Relaxed surfaces of Na2N2O5 (C2)

Miller indices refer to the conventional cell with roughly a = 8.7 Å, b = 5.0 Å, c = 6.0 Å, beta = 118.6°. A slab's termination, or an adsorbate's site, needn't be the most stable one. Unless it was free, the lattice is the bulk crystal's, which may come from another functional.

A (001) slab (12 N, 12 Na and 30 O atoms), relaxed in r2SCAN with the first 20 atoms held:
54
Lattice="4.8839 0 0 -0.1793 8.3531 0 0 0 31.2974" pbc="T T F"
Na 4.449 3.095 12.902
Na 1.917 7.272 12.902
O 3.598 1.039 13.968
O 1.067 5.215 13.968
N 1.65 4.126 14.179
N 4.002 8.302 14.179
O 0.531 0.015 14.39
O 2.884 4.192 14.39
Na 1.849 1.809 15.456
Na 4.201 5.985 15.456
O 4.713 2.071 16.622
O 2.181 6.248 16.622
O 2.382 0.043 16.926
N 4.121 3.131 16.926
O 4.734 4.219 16.926
N 1.589 7.308 16.926
O 2.908 3.088 17.229
O 0.376 7.265 17.229
Na 4.168 0.503 18.395
Na 1.636 4.679 18.395
Na -0.019 5.327 8.224
O 3.579 3.418 8.366
O 1.217 7.382 8.552
N 4.439 2.584 8.749
N 2.04 6.469 8.742
O 0.734 3.002 8.758
O 3.24 6.807 8.9
Na 4.588 0.306 9.809
Na 2.202 4.234 10.065
O 0.016 4.792 10.872
O 2.604 0.489 11.144
N 1.994 1.532 11.449
N 4.328 5.79 11.392
O 0.036 6.874 11.51
O 0.754 1.504 11.621
O 2.611 2.613 11.59
O 3.143 5.661 11.774
N 1.238 1.596 19.475
O 0.749 2.746 19.498
O 3.242 6.867 19.646
N 3.866 5.771 19.686
O 2.451 1.506 19.791
O 0.212 5.868 19.867
Na 1.464 7.724 20.858
Na 3.789 2.995 21.057
O 4.619 0.785 21.758
O 2.213 4.291 22.324
N 4.075 8.128 22.395
O 0.031 7.226 22.653
O 0.107 3.972 22.768
O 2.889 7.978 22.766
N 1.226 4.425 23.08
Na 3.618 5.654 23.744
O 1.355 5.046 24.165
